Relaxed structures: P6/mmm NbAu2(10-10) on Pm-3m LaAlO3(110)

8 cells of NbAu2(10-10) on 5 of LaAlO3(110), with [0001] along [1-10]; the film is strained by +1.5% and −2.4% in the plane and +0.4% along its normal. The learned potential PET-MAD placed the film on the substrate, for up to three pairs of terminations. DFT then relaxed up to 6 Å on each side of the interface, with the rest of the substrate held and the rest of the film rigid, and the same atoms of each slab alone.

The interface (35 Al, 48 Au, 35 La, 24 Nb and 105 O atoms), relaxed in r2SCAN+rVV10:
247
Lattice="0 5.3384 0 -18.8742 0 0 0 0 44.8" pbc="T T F"
O -16.986 4.324 7.262
O -13.211 4.324 7.262
O -9.436 4.324 7.262
O -5.662 4.324 7.262
O -1.887 4.324 7.262
O -15.099 2.528 8.163
O -11.324 2.528 8.163
O -7.549 2.528 8.163
O -3.774 2.528 8.163
O 0.001 2.528 8.163
La -15.099 5.275 8.227
La -11.324 5.275 8.227
La -7.549 5.275 8.227
La -3.774 5.275 8.227
La 0.001 5.275 8.227
Al -16.985 2.824 8.336
Al -13.21 2.824 8.336
Al -9.436 2.824 8.336
Al -5.661 2.824 8.336
Al -1.886 2.824 8.336
O -16.985 1.278 9.471
O -13.21 1.278 9.471
O -9.436 1.278 9.471
O -5.661 1.278 9.471
O -1.886 1.278 9.471
O -16.987 3.895 9.788
O -13.212 3.895 9.788
O -9.437 3.895 9.788
O -5.662 3.895 9.788
O -1.887 3.895 9.788
Al -16.986 0.003 10.946
O -15.099 0.019 10.947
Al -13.211 0.003 10.946
O -11.324 0.019 10.947
Al -9.436 0.003 10.946
O -7.549 0.019 10.947
Al -5.661 0.003 10.946
O -3.775 0.019 10.947
Al -1.887 0.003 10.946
O 0 0.019 10.947
La -15.101 2.647 10.972
La -11.326 2.647 10.972
La -7.551 2.647 10.972
La -3.777 2.647 10.972
La -0.002 2.647 10.972
O -16.986 1.38 12.24
O -13.211 1.38 12.24
O -9.436 1.38 12.24
O -5.662 1.38 12.24
O -1.887 1.38 12.24
O -16.985 4.064 12.354
O -13.21 4.064 12.354
O -9.435 4.064 12.354
O -5.66 4.064 12.354
O -1.885 4.064 12.354
La -15.099 0 13.622
La -11.325 0 13.622
La -7.55 0 13.622
La -3.775 0 13.622
La 0 0 13.622
Al -16.987 2.669 13.622
O -15.099 2.669 13.622
Al -13.212 2.669 13.622
O -11.325 2.669 13.622
Al -9.437 2.669 13.622
O -7.55 2.669 13.622
Al -5.662 2.669 13.622
O -3.775 2.669 13.622
Al -1.887 2.669 13.622
O 0 2.669 13.622
O -16.987 1.335 14.957
O -13.212 1.335 14.957
O -9.437 1.335 14.957
O -5.662 1.335 14.957
O -1.887 1.335 14.957
O -16.987 4.004 14.957
O -13.212 4.004 14.957
O -9.437 4.004 14.957
O -5.662 4.004 14.957
O -1.887 4.004 14.957
Al -16.987 0 16.291
O -15.099 0 16.291
Al -13.212 0 16.291
O -11.325 0 16.291
Al -9.437 0 16.291
O -7.55 0 16.291
Al -5.662 0 16.291
O -3.775 0 16.291
Al -1.887 0 16.291
O 0 0 16.291
La -15.099 2.669 16.291
La -11.325 2.669 16.291
La -7.55 2.669 16.291
La -3.775 2.669 16.291
La 0 2.669 16.291
O -16.987 1.335 17.626
O -13.212 1.335 17.626
O -9.437 1.335 17.626
O -5.662 1.335 17.626
O -1.887 1.335 17.626
O -16.987 4.004 17.626
O -13.212 4.004 17.626
O -9.437 4.004 17.626
O -5.662 4.004 17.626
O -1.887 4.004 17.626
La -15.099 0 18.961
La -11.325 0 18.961
La -7.55 0 18.961
La -3.775 0 18.961
La 0 0 18.961
Al -16.987 2.669 18.961
O -15.099 2.669 18.961
Al -13.212 2.669 18.961
O -11.325 2.669 18.961
Al -9.437 2.669 18.961
O -7.55 2.669 18.961
Al -5.662 2.669 18.961
O -3.775 2.669 18.961
Al -1.887 2.669 18.961
O 0 2.669 18.961
O -5.636 1.353 20.305
O -1.914 1.353 20.305
O -16.952 4.04 20.262
O -9.472 4.04 20.262
O -5.634 4.009 20.28
O -1.916 4.009 20.281
O -13.212 4.078 20.26
O -16.972 1.376 20.356
O -13.212 1.384 20.396
O -9.452 1.376 20.356
O -7.543 0.006 21.493
O -0.006 0.005 21.493
La -3.775 2.666 21.545
Al -5.71 0.002 21.605
O -3.775 0.03 21.599
Al -1.839 0.003 21.605
La -15.106 2.68 21.65
La -11.318 2.68 21.65
La -7.551 2.653 21.604
La 0.002 2.653 21.604
Al -17.024 5.32 21.668
Al -13.212 5.322 21.714
Al -9.399 5.32 21.668
O -15.144 0.011 21.751
O -11.28 0.011 21.751
O -13.212 3.853 22.844
O -17.179 3.892 22.895
O -9.245 3.892 22.895
O -5.738 3.997 22.936
O -1.812 3.998 22.936
O -5.805 1.312 23.031
O -1.745 1.312 23.031
O -17.176 1.236 23.144
O -9.248 1.236 23.144
O -13.212 1.179 23.165
O -3.775 2.468 23.945
La -3.775 5.331 24.058
O -15.162 2.655 24.183
Al -13.212 2.683 24.239
O -11.262 2.655 24.183
Al -17.026 2.71 24.285
Al -9.398 2.71 24.285
Al -5.574 2.761 24.294
Al -1.976 2.762 24.294
La -7.417 0.02 24.433
La -0.132 0.02 24.432
La -15.174 0.051 24.486
La -11.249 0.051 24.486
O -7.391 2.619 24.709
O -0.159 2.619 24.709
O -17.12 4.132 25.5
O -13.212 4.077 25.491
O -9.304 4.133 25.5
O -5.07 3.987 25.572
O -2.481 3.986 25.572
Nb -17.995 2.544 26.913
Nb -8.429 2.544 26.913
Nb -3.775 2.555 26.925
Nb -3.775 5.223 27.042
Nb -13.212 2.595 27.137
Nb -17.706 5.227 27.192
Nb -13.212 5.243 27.23
Nb -8.718 5.226 27.192
Au -6.153 1.229 27.95
Au -1.397 1.229 27.949
Au -15.526 1.258 28.043
Au -10.899 1.258 28.043
Au -15.521 3.902 28.216
Au -10.904 3.902 28.217
Au -6.193 3.897 28.169
Au -1.357 3.897 28.169
Au -3.775 1.243 29.539
Au -17.948 1.274 29.593
Au -8.477 1.274 29.593
Au -17.904 3.922 29.645
Au -8.52 3.922 29.645
Au -3.775 3.908 29.583
Au -13.212 1.271 29.654
Au -13.212 3.93 29.696
Nb -15.576 2.599 30.927
Nb -10.848 2.599 30.927
Nb -6.118 2.581 30.886
Nb -1.432 2.581 30.886
Nb -15.579 5.255 30.918
Nb -10.845 5.255 30.918
Nb -6.114 5.259 30.877
Nb -1.436 5.259 30.877
Au -17.931 1.255 32.306
Au -13.213 1.255 32.306
Au -8.494 1.255 32.306
Au -3.775 1.255 32.306
Au -17.931 3.924 32.306
Au -13.213 3.924 32.306
Au -8.494 3.924 32.306
Au -3.775 3.924 32.306
Au -15.571 1.253 33.584
Au -10.853 1.253 33.584
Au -6.134 1.253 33.584
Au -1.416 1.253 33.584
Au -15.571 3.922 33.584
Au -10.853 3.922 33.584
Au -6.134 3.922 33.584
Au -1.416 3.922 33.584
Nb -17.928 2.587 34.991
Nb -13.209 2.587 34.991
Nb -8.491 2.587 34.991
Nb -3.772 2.587 34.991
Nb -17.928 5.256 34.991
Nb -13.209 5.256 34.991
Nb -8.491 5.256 34.991
Nb -3.772 5.256 34.991
Au -15.574 1.256 36.273
Au -10.855 1.256 36.273
Au -6.136 1.256 36.273
Au -1.418 1.256 36.273
Au -15.574 3.925 36.273
Au -10.855 3.925 36.273
Au -6.136 3.925 36.273
Au -1.418 3.925 36.273
Au -17.935 1.261 37.621
Au -13.217 1.261 37.621
Au -8.498 1.261 37.621
Au -3.78 1.261 37.621
Au -17.935 3.93 37.621
Au -13.217 3.93 37.621
Au -8.498 3.93 37.621
Au -3.78 3.93 37.621

The strained slab of P6/mmm NbAu2(10-10) alone (48 Au and 24 Nb atoms), relaxed in r2SCAN+rVV10:
72
Lattice="0 5.3384 0 -18.8742 0 0 0 0 24" pbc="T T F"
Nb -17.924 0.045 6.731
Nb -8.485 0.042 6.732
Nb -17.924 2.483 6.731
Nb -8.486 2.486 6.732
Nb -13.205 2.712 6.732
Nb -3.767 2.716 6.73
Nb -13.205 5.155 6.732
Nb -3.767 5.151 6.73
Au -15.538 1.264 7.642
Au -10.871 1.264 7.64
Au -6.1 1.265 7.639
Au -1.435 1.264 7.64
Au -15.591 3.934 7.64
Au -10.82 3.934 7.641
Au -6.152 3.933 7.643
Au -1.382 3.933 7.641
Au -17.923 1.264 9.237
Au -13.204 1.264 9.217
Au -8.486 1.264 9.237
Au -3.768 1.264 9.216
Au -17.923 3.934 9.217
Au -13.205 3.934 9.237
Au -8.486 3.933 9.217
Au -3.767 3.933 9.237
Nb -15.564 2.599 10.493
Nb -10.845 2.599 10.493
Nb -6.127 2.599 10.493
Nb -1.408 2.599 10.493
Nb -15.564 5.268 10.493
Nb -10.845 5.268 10.493
Nb -6.127 5.269 10.493
Nb -1.409 5.268 10.493
Au -17.923 1.265 11.906
Au -13.205 1.265 11.906
Au -8.486 1.265 11.906
Au -3.768 1.265 11.906
Au -17.923 3.934 11.906
Au -13.205 3.934 11.906
Au -8.486 3.934 11.906
Au -3.768 3.934 11.906
Au -15.564 1.263 13.183
Au -10.845 1.263 13.183
Au -6.127 1.263 13.183
Au -1.408 1.263 13.183
Au -15.564 3.932 13.183
Au -10.845 3.932 13.183
Au -6.127 3.932 13.183
Au -1.408 3.932 13.183
Nb -17.92 2.597 14.59
Nb -13.201 2.597 14.59
Nb -8.483 2.597 14.59
Nb -3.764 2.597 14.59
Nb -17.92 5.266 14.59
Nb -13.201 5.266 14.59
Nb -8.483 5.266 14.59
Nb -3.764 5.266 14.59
Au -15.566 1.266 15.872
Au -10.847 1.266 15.872
Au -6.129 1.266 15.872
Au -1.41 1.266 15.872
Au -15.566 3.935 15.872
Au -10.847 3.935 15.872
Au -6.129 3.935 15.872
Au -1.41 3.935 15.872
Au -17.928 1.271 17.22
Au -13.209 1.271 17.22
Au -8.491 1.271 17.22
Au -3.772 1.271 17.22
Au -17.928 3.94 17.22
Au -13.209 3.94 17.22
Au -8.491 3.94 17.22
Au -3.772 3.94 17.22

The interface (35 Al, 48 Au, 35 La, 24 Nb and 105 O atoms), relaxed in r2SCAN+rVV10:
247
Lattice="0 5.3384 0 -18.8742 0 0 0 0 44.8" pbc="T T F"
O -16.986 4.324 7.023
O -13.211 4.324 7.023
O -9.436 4.324 7.023
O -5.662 4.324 7.023
O -1.887 4.324 7.023
O -15.099 2.528 7.924
O -11.324 2.528 7.924
O -7.549 2.528 7.924
O -3.774 2.528 7.924
O 0.001 2.528 7.924
La -15.099 5.275 7.988
La -11.324 5.275 7.988
La -7.549 5.275 7.988
La -3.774 5.275 7.988
La 0.001 5.275 7.988
Al -16.985 2.824 8.097
Al -13.21 2.824 8.097
Al -9.436 2.824 8.097
Al -5.661 2.824 8.097
Al -1.886 2.824 8.097
O -16.985 1.278 9.232
O -13.21 1.278 9.232
O -9.436 1.278 9.232
O -5.661 1.278 9.232
O -1.886 1.278 9.232
O -16.987 3.895 9.549
O -13.212 3.895 9.549
O -9.437 3.895 9.549
O -5.662 3.895 9.549
O -1.887 3.895 9.549
Al -16.986 0.003 10.707
O -15.099 0.019 10.707
Al -13.211 0.003 10.707
O -11.324 0.019 10.707
Al -9.436 0.003 10.707
O -7.549 0.019 10.707
Al -5.661 0.003 10.707
O -3.775 0.019 10.707
Al -1.887 0.003 10.707
O 0 0.019 10.707
La -15.101 2.647 10.733
La -11.326 2.647 10.733
La -7.551 2.647 10.733
La -3.777 2.647 10.733
La -0.002 2.647 10.733
O -16.986 1.38 12.001
O -13.211 1.38 12.001
O -9.436 1.38 12.001
O -5.662 1.38 12.001
O -1.887 1.38 12.001
O -16.985 4.064 12.115
O -13.21 4.064 12.115
O -9.435 4.064 12.115
O -5.66 4.064 12.115
O -1.885 4.064 12.115
La -15.099 0 13.383
La -11.325 0 13.383
La -7.55 0 13.383
La -3.775 0 13.383
La 0 0 13.383
Al -16.987 2.669 13.383
O -15.099 2.669 13.383
Al -13.212 2.669 13.383
O -11.325 2.669 13.383
Al -9.437 2.669 13.383
O -7.55 2.669 13.383
Al -5.662 2.669 13.383
O -3.775 2.669 13.383
Al -1.887 2.669 13.383
O 0 2.669 13.383
O -16.987 1.335 14.718
O -13.212 1.335 14.718
O -9.437 1.335 14.718
O -5.662 1.335 14.718
O -1.887 1.335 14.718
O -16.987 4.004 14.718
O -13.212 4.004 14.718
O -9.437 4.004 14.718
O -5.662 4.004 14.718
O -1.887 4.004 14.718
Al -16.987 0 16.052
O -15.099 0 16.052
Al -13.212 0 16.052
O -11.325 0 16.052
Al -9.437 0 16.052
O -7.55 0 16.052
Al -5.662 0 16.052
O -3.775 0 16.052
Al -1.887 0 16.052
O 0 0 16.052
La -15.099 2.669 16.052
La -11.325 2.669 16.052
La -7.55 2.669 16.052
La -3.775 2.669 16.052
La 0 2.669 16.052
O -16.987 1.335 17.387
O -13.212 1.335 17.387
O -9.437 1.335 17.387
O -5.662 1.335 17.387
O -1.887 1.335 17.387
O -16.987 4.004 17.387
O -13.212 4.004 17.387
O -9.437 4.004 17.387
O -5.662 4.004 17.387
O -1.887 4.004 17.387
La -15.099 0 18.722
La -11.325 0 18.722
La -7.55 0 18.722
La -3.775 0 18.722
La 0 0 18.722
Al -16.987 2.669 18.722
O -15.099 2.669 18.722
Al -13.212 2.669 18.722
O -11.325 2.669 18.722
Al -9.437 2.669 18.722
O -7.55 2.669 18.722
Al -5.662 2.669 18.722
O -3.775 2.669 18.722
Al -1.887 2.669 18.722
O 0 2.669 18.722
O -17.025 4.082 19.973
O -13.172 4.081 19.975
O -9.437 4.085 19.977
O -1.891 4.085 19.977
O -16.997 1.397 20.147
O -13.201 1.396 20.146
O -9.415 1.404 20.139
O -5.662 1.353 20.088
O -1.91 1.403 20.138
O -5.662 4.007 20.064
O -15.1 5.317 21.345
O -11.313 0.043 21.442
O -7.538 0.026 21.387
Al -5.662 0.013 21.403
O -3.787 0.027 21.391
O -0.011 0.041 21.439
La -15.1 2.633 21.412
La -18.858 2.657 21.361
La -11.341 2.659 21.36
La -7.541 2.662 21.368
La -3.782 2.662 21.368
Al -16.968 5.305 21.434
Al -13.232 5.306 21.433
Al -9.44 5.33 21.398
Al -1.884 5.33 21.399
O -17.016 3.795 22.514
O -13.182 3.8 22.516
O -9.39 3.864 22.524
O -1.933 3.862 22.524
O -5.663 4.037 22.731
O -9.367 1.194 22.942
O -1.953 1.193 22.941
O -5.665 1.322 22.856
O -16.945 1.136 22.971
O -13.254 1.139 22.97
Al -9.429 2.77 23.942
Al -1.895 2.768 23.942
O -11.288 2.539 24.005
O -0.035 2.536 24.008
Al -16.982 2.716 23.961
Al -13.216 2.718 23.961
Al -5.662 2.795 24.027
La -7.554 0.001 24.079
O -15.098 2.573 24.085
O -7.514 2.607 24.066
O -3.81 2.602 24.061
La -3.769 5.337 24.077
La -18.862 5.33 24.201
La -11.341 5.328 24.189
La -15.099 0.038 24.511
O -17.018 4.157 25.035
O -13.181 4.156 25.04
O -9.405 4.204 25.048
O -1.921 4.201 25.05
O -5.658 4.145 25.402
Au -17.379 1.123 27.046
Au -12.779 1.119 27.048
Au -8.527 3.627 26.96
Au -2.789 3.611 26.972
Au -3.409 0.946 27.119
Au -7.877 0.964 27.122
Au -17.506 3.791 27.123
Au -12.657 3.787 27.121
Nb -5.649 4.459 27.342
Nb -5.639 2.031 28.386
Nb -15.08 2.285 28.362
Nb -10.471 2.263 28.467
Nb -0.817 2.264 28.468
Nb -15.082 5.133 28.508
Nb -10.404 5.117 28.479
Nb -0.889 5.109 28.48
Au -7.901 3.681 29.552
Au -3.377 3.677 29.578
Au -17.415 1.02 29.791
Au -12.75 1.021 29.793
Au -8.031 1.013 29.833
Au -3.255 1.01 29.831
Au -17.453 3.689 29.775
Au -12.703 3.691 29.777
Au -15.083 1.038 31.117
Au -10.401 1.022 31.117
Au -5.642 1.023 31.096
Au -0.888 1.019 31.116
Au -15.079 3.703 31.08
Au -10.262 3.692 31.053
Au -5.649 3.693 31.057
Au -1.012 3.689 31.056
Nb -17.439 2.359 32.436
Nb -12.72 2.359 32.436
Nb -8.002 2.359 32.436
Nb -3.283 2.359 32.436
Nb -17.439 5.028 32.436
Nb -12.72 5.028 32.436
Nb -8.002 5.028 32.436
Nb -3.283 5.028 32.436
Au -15.08 1.024 33.778
Au -10.362 1.024 33.778
Au -5.643 1.024 33.778
Au -0.925 1.024 33.778
Au -15.08 3.693 33.778
Au -10.362 3.693 33.778
Au -5.643 3.693 33.778
Au -0.925 3.693 33.778
Au -17.441 1.026 35.08
Au -12.722 1.026 35.08
Au -8.004 1.026 35.08
Au -3.285 1.026 35.08
Au -17.441 3.695 35.08
Au -12.722 3.695 35.08
Au -8.004 3.695 35.08
Au -3.285 3.695 35.08
Nb -15.085 2.357 36.463
Nb -10.367 2.357 36.463
Nb -5.648 2.357 36.463
Nb -0.929 2.357 36.463
Nb -15.085 5.026 36.463
Nb -10.367 5.026 36.463
Nb -5.648 5.026 36.463
Nb -0.929 5.026 36.463
Au -17.445 1.024 37.802
Au -12.726 1.024 37.802
Au -8.008 1.024 37.802
Au -3.289 1.024 37.802
Au -17.445 3.693 37.802
Au -12.726 3.693 37.802
Au -8.008 3.693 37.802
Au -3.289 3.693 37.802

The strained slab of P6/mmm NbAu2(10-10) alone (48 Au and 24 Nb atoms), relaxed in r2SCAN+rVV10:
72
Lattice="0 5.3384 0 -18.8742 0 0 0 0 24" pbc="T T F"
Au -17.264 1.371 6.611
Au -12.546 1.354 6.611
Au -7.827 1.367 6.611
Au -3.109 1.365 6.611
Au -17.269 4.041 6.611
Au -12.548 4.024 6.611
Au -7.832 4.036 6.611
Au -3.112 4.035 6.611
Nb -14.907 0.03 7.973
Nb -10.188 0.028 7.973
Nb -5.469 0.029 7.973
Nb -0.751 0.029 7.973
Nb -14.907 2.698 7.973
Nb -10.188 2.701 7.973
Nb -5.469 2.698 7.973
Nb -0.751 2.699 7.973
Au -17.266 1.363 9.329
Au -12.548 1.366 9.329
Au -7.829 1.363 9.329
Au -3.11 1.364 9.329
Au -17.265 4.032 9.329
Au -12.546 4.035 9.33
Au -7.827 4.032 9.329
Au -3.109 4.033 9.329
Au -14.906 1.364 10.651
Au -10.188 1.365 10.65
Au -5.469 1.364 10.651
Au -0.751 1.364 10.651
Au -14.905 4.033 10.651
Au -10.186 4.034 10.651
Au -5.468 4.034 10.651
Au -0.75 4.034 10.651
Nb -17.265 0.03 12.004
Nb -12.546 0.03 12.004
Nb -7.828 0.03 12.004
Nb -3.109 0.03 12.004
Nb -17.265 2.699 12.004
Nb -12.546 2.699 12.004
Nb -7.828 2.699 12.004
Nb -3.109 2.699 12.004
Au -14.907 1.364 13.347
Au -10.188 1.364 13.347
Au -5.469 1.364 13.347
Au -0.751 1.364 13.347
Au -14.907 4.033 13.347
Au -10.188 4.033 13.347
Au -5.469 4.033 13.347
Au -0.751 4.033 13.347
Au -17.267 1.366 14.649
Au -12.549 1.366 14.649
Au -7.83 1.366 14.649
Au -3.111 1.366 14.649
Au -17.267 4.035 14.649
Au -12.549 4.035 14.649
Au -7.83 4.035 14.649
Au -3.111 4.035 14.649
Nb -14.912 0.028 16.032
Nb -10.193 0.028 16.032
Nb -5.474 0.028 16.032
Nb -0.756 0.028 16.032
Nb -14.912 2.697 16.032
Nb -10.193 2.697 16.032
Nb -5.474 2.697 16.032
Nb -0.756 2.697 16.032
Au -17.271 1.364 17.37
Au -12.553 1.364 17.37
Au -7.834 1.364 17.37
Au -3.115 1.364 17.37
Au -17.271 4.033 17.37
Au -12.553 4.033 17.37
Au -7.834 4.033 17.37
Au -3.115 4.033 17.37

The interface (35 Al, 48 Au, 35 La, 24 Nb and 105 O atoms), relaxed in r2SCAN+rVV10:
247
Lattice="0 5.3384 0 -18.8742 0 0 0 0 44.8" pbc="T T F"
O -16.986 4.324 7.183
O -13.211 4.324 7.183
O -9.436 4.324 7.183
O -5.662 4.324 7.183
O -1.887 4.324 7.183
O -15.099 2.528 8.084
O -11.324 2.528 8.084
O -7.549 2.528 8.084
O -3.774 2.528 8.084
O 0.001 2.528 8.084
La -15.099 5.275 8.148
La -11.324 5.275 8.148
La -7.549 5.275 8.148
La -3.774 5.275 8.148
La 0.001 5.275 8.148
Al -16.985 2.824 8.257
Al -13.21 2.824 8.257
Al -9.436 2.824 8.257
Al -5.661 2.824 8.257
Al -1.886 2.824 8.257
O -16.985 1.278 9.392
O -13.21 1.278 9.392
O -9.436 1.278 9.392
O -5.661 1.278 9.392
O -1.886 1.278 9.392
O -16.987 3.895 9.709
O -13.212 3.895 9.709
O -9.437 3.895 9.709
O -5.662 3.895 9.709
O -1.887 3.895 9.709
Al -16.986 0.003 10.867
O -15.099 0.019 10.868
Al -13.211 0.003 10.867
O -11.324 0.019 10.868
Al -9.436 0.003 10.867
O -7.549 0.019 10.868
Al -5.661 0.003 10.867
O -3.775 0.019 10.868
Al -1.887 0.003 10.867
O 0 0.019 10.868
La -15.101 2.647 10.893
La -11.326 2.647 10.893
La -7.551 2.647 10.893
La -3.777 2.647 10.893
La -0.002 2.647 10.893
O -16.986 1.38 12.161
O -13.211 1.38 12.161
O -9.436 1.38 12.161
O -5.662 1.38 12.161
O -1.887 1.38 12.161
O -16.985 4.064 12.276
O -13.21 4.064 12.276
O -9.435 4.064 12.276
O -5.66 4.064 12.276
O -1.885 4.064 12.276
La -15.099 0 13.543
La -11.325 0 13.543
La -7.55 0 13.543
La -3.775 0 13.543
La 0 0 13.543
Al -16.987 2.669 13.543
O -15.099 2.669 13.543
Al -13.212 2.669 13.543
O -11.325 2.669 13.543
Al -9.437 2.669 13.543
O -7.55 2.669 13.543
Al -5.662 2.669 13.543
O -3.775 2.669 13.543
Al -1.887 2.669 13.543
O 0 2.669 13.543
O -16.987 1.335 14.878
O -13.212 1.335 14.878
O -9.437 1.335 14.878
O -5.662 1.335 14.878
O -1.887 1.335 14.878
O -16.987 4.004 14.878
O -13.212 4.004 14.878
O -9.437 4.004 14.878
O -5.662 4.004 14.878
O -1.887 4.004 14.878
Al -16.987 0 16.213
O -15.099 0 16.213
Al -13.212 0 16.213
O -11.325 0 16.213
Al -9.437 0 16.213
O -7.55 0 16.213
Al -5.662 0 16.213
O -3.775 0 16.213
Al -1.887 0 16.213
O 0 0 16.213
La -15.099 2.669 16.213
La -11.325 2.669 16.213
La -7.55 2.669 16.213
La -3.775 2.669 16.213
La 0 2.669 16.213
O -16.987 1.335 17.547
O -13.212 1.335 17.547
O -9.437 1.335 17.547
O -5.662 1.335 17.547
O -1.887 1.335 17.547
O -16.987 4.004 17.547
O -13.212 4.004 17.547
O -9.437 4.004 17.547
O -5.662 4.004 17.547
O -1.887 4.004 17.547
La -15.099 0 18.882
La -11.325 0 18.882
La -7.55 0 18.882
La -3.775 0 18.882
La 0 0 18.882
Al -16.987 2.669 18.882
O -15.099 2.669 18.882
Al -13.212 2.669 18.882
O -11.325 2.669 18.882
Al -9.437 2.669 18.882
O -7.55 2.669 18.882
Al -5.662 2.669 18.882
O -3.775 2.669 18.882
Al -1.887 2.669 18.882
O 0 2.669 18.882
O -16.992 4.074 20.15
O -1.885 4.091 20.137
O -13.206 4.056 20.158
O -9.443 4.06 20.153
O -5.657 4.07 20.152
O -16.979 1.393 20.298
O -13.208 1.382 20.269
O -9.441 1.385 20.268
O -5.668 1.39 20.293
O -1.888 1.403 20.315
O -11.323 0.035 21.544
La -15.088 2.645 21.542
La -11.325 2.65 21.518
La -7.559 2.645 21.538
La -18.868 2.655 21.546
La -3.784 2.653 21.548
Al -9.434 5.336 21.546
O -18.867 0.022 21.604
O -15.087 0.017 21.557
O -7.561 0.02 21.551
O -3.783 0.018 21.6
Al -16.98 5.325 21.582
Al -13.213 5.336 21.55
Al -5.668 5.327 21.579
Al -1.888 5.317 21.595
O -1.888 3.807 22.677
O -16.939 3.855 22.711
O -13.182 3.899 22.734
O -9.461 3.894 22.721
O -5.711 3.865 22.718
O -13.212 1.268 23.038
O -9.433 1.266 23.033
O -16.946 1.209 23.106
O -5.695 1.218 23.095
O -1.891 1.17 23.134
Al -1.889 2.747 24.133
Al -16.959 2.772 24.143
Al -5.69 2.776 24.145
O -18.848 2.562 24.244
O -3.804 2.566 24.245
Al -13.186 2.807 24.175
Al -9.454 2.81 24.171
La -11.316 5.312 24.21
O -11.319 2.499 24.303
O -7.586 2.547 24.296
O -15.056 2.556 24.296
La -15.032 5.307 24.331
La -7.611 5.307 24.315
La -18.849 0.023 24.417
La -3.806 0.017 24.413
O -1.889 4.243 25.146
O -16.946 4.238 25.221
O -5.708 4.234 25.237
O -9.495 4.274 25.25
O -13.132 4.264 25.269
Au -1.942 1.601 27.108
Au -11.374 1.535 27.197
Au -16.078 1.582 27.196
Au -6.677 1.565 27.198
Au -11.419 4.189 27.228
Au -16.182 4.244 27.274
Au -6.565 4.226 27.271
Au -1.934 4.269 27.299
Au -18.473 1.683 28.476
Au -13.731 1.715 28.525
Au -9.022 1.71 28.528
Au -4.284 1.695 28.48
Au -9.002 4.38 28.529
Au -18.484 4.354 28.632
Au -13.78 4.386 28.559
Au -4.264 4.366 28.629
Nb -16.098 0.318 29.818
Nb -11.377 0.34 29.803
Nb -6.662 0.318 29.813
Nb -1.938 0.313 29.832
Nb -6.661 3.016 29.85
Nb -16.098 3.018 29.852
Nb -11.376 3.003 29.854
Nb -1.939 3.014 29.854
Au -18.452 1.667 31.205
Au -13.735 1.663 31.236
Au -9.017 1.663 31.239
Au -4.301 1.665 31.206
Au -13.73 4.333 31.247
Au -9.021 4.334 31.231
Au -18.45 4.336 31.296
Au -4.304 4.334 31.293
Au -16.094 1.663 32.537
Au -11.376 1.663 32.537
Au -6.657 1.663 32.537
Au -1.939 1.663 32.537
Au -16.094 4.332 32.537
Au -11.376 4.332 32.537
Au -6.657 4.332 32.537
Au -1.939 4.332 32.537
Nb -18.456 0.323 33.908
Nb -13.738 0.323 33.908
Nb -9.019 0.323 33.908
Nb -4.301 0.323 33.908
Nb -18.456 2.993 33.908
Nb -13.738 2.993 33.908
Nb -9.019 2.993 33.908
Nb -4.301 2.993 33.908
Au -16.098 1.657 35.193
Au -11.379 1.657 35.193
Au -6.661 1.657 35.193
Au -1.942 1.657 35.193
Au -16.098 4.326 35.193
Au -11.379 4.326 35.193
Au -6.661 4.326 35.193
Au -1.942 4.326 35.193
Au -18.457 1.653 36.82
Au -13.739 1.653 36.82
Au -9.02 1.653 36.82
Au -4.302 1.653 36.82
Au -18.457 4.323 36.82
Au -13.739 4.323 36.82
Au -9.02 4.323 36.82
Au -4.302 4.323 36.82
Nb -16.099 0.319 37.656
Nb -11.38 0.319 37.656
Nb -6.661 0.319 37.656
Nb -1.943 0.319 37.656
Nb -16.099 2.988 37.656
Nb -11.38 2.988 37.656
Nb -6.661 2.988 37.656
Nb -1.943 2.988 37.656

The strained slab of P6/mmm NbAu2(10-10) alone (48 Au and 24 Nb atoms), relaxed in r2SCAN+rVV10:
72
Lattice="0 5.3384 0 -18.8742 0 0 0 0 24" pbc="T T F"
Au -6.644 1.648 6.797
Au -16.081 1.669 6.797
Au -11.363 1.653 6.797
Au -1.925 1.661 6.797
Au -16.081 4.338 6.797
Au -11.362 4.322 6.797
Au -6.644 4.317 6.797
Au -1.925 4.33 6.797
Au -18.44 1.639 8.108
Au -13.722 1.642 8.108
Au -9.003 1.645 8.108
Au -4.284 1.643 8.108
Au -18.44 4.309 8.108
Au -13.722 4.311 8.108
Au -9.003 4.314 8.108
Au -4.285 4.312 8.108
Nb -16.08 0.312 9.383
Nb -11.361 0.311 9.383
Nb -6.643 0.31 9.383
Nb -1.924 0.311 9.383
Nb -16.08 2.981 9.383
Nb -11.361 2.98 9.383
Nb -6.643 2.98 9.383
Nb -1.924 2.98 9.383
Au -18.437 1.644 10.807
Au -13.719 1.643 10.807
Au -9 1.643 10.807
Au -4.282 1.644 10.807
Au -18.437 4.313 10.807
Au -13.719 4.313 10.807
Au -9 4.312 10.807
Au -4.282 4.313 10.807
Au -16.078 1.647 12.095
Au -11.36 1.647 12.095
Au -6.641 1.647 12.095
Au -1.922 1.647 12.095
Au -16.078 4.316 12.095
Au -11.36 4.316 12.095
Au -6.641 4.316 12.095
Au -1.922 4.316 12.095
Nb -18.44 0.308 13.467
Nb -13.722 0.308 13.467
Nb -9.003 0.308 13.467
Nb -4.284 0.308 13.467
Nb -18.44 2.977 13.467
Nb -13.722 2.977 13.467
Nb -9.003 2.977 13.467
Nb -4.284 2.977 13.467
Au -16.081 1.641 14.752
Au -11.363 1.641 14.752
Au -6.644 1.641 14.752
Au -1.925 1.641 14.752
Au -16.081 4.31 14.752
Au -11.363 4.31 14.752
Au -6.644 4.31 14.752
Au -1.925 4.31 14.752
Au -18.441 1.637 16.378
Au -13.723 1.637 16.378
Au -9.004 1.637 16.378
Au -4.285 1.637 16.378
Au -18.441 4.307 16.378
Au -13.723 4.307 16.378
Au -9.004 4.307 16.378
Au -4.285 4.307 16.378
Nb -16.082 0.303 17.214
Nb -11.364 0.303 17.214
Nb -6.645 0.303 17.214
Nb -1.926 0.303 17.214
Nb -16.082 2.972 17.214
Nb -11.364 2.972 17.214
Nb -6.645 2.972 17.214
Nb -1.926 2.972 17.214
